Relaxed crystal structures

MgSnO3 (Cmcm), relaxed in r2SCAN:
{"group": "Cmcm", "cell": {"a": 2.995, "b": 9.767, "c": 7.381}, "sites": [["Mg", "4c", 0, 0.2592, 0.25], ["Sn", "4a", 0, 0, 0], ["O", "4c", 0, 0.9018, 0.25], ["O", "8f", 0, 0.3636, 0.569]]}

CaGeO3 (Cmcm), relaxed in r2SCAN:
{"group": "Cmcm", "cell": {"a": 2.924, "b": 9.983, "c": 7.127}, "sites": [["Ca", "4c", 0, 0.2564, 0.25], ["Ge", "4a", 0, 0, 0], ["O", "4c", 0, 0.9359, 0.25], ["O", "8f", 0, 0.3757, 0.5483]]}
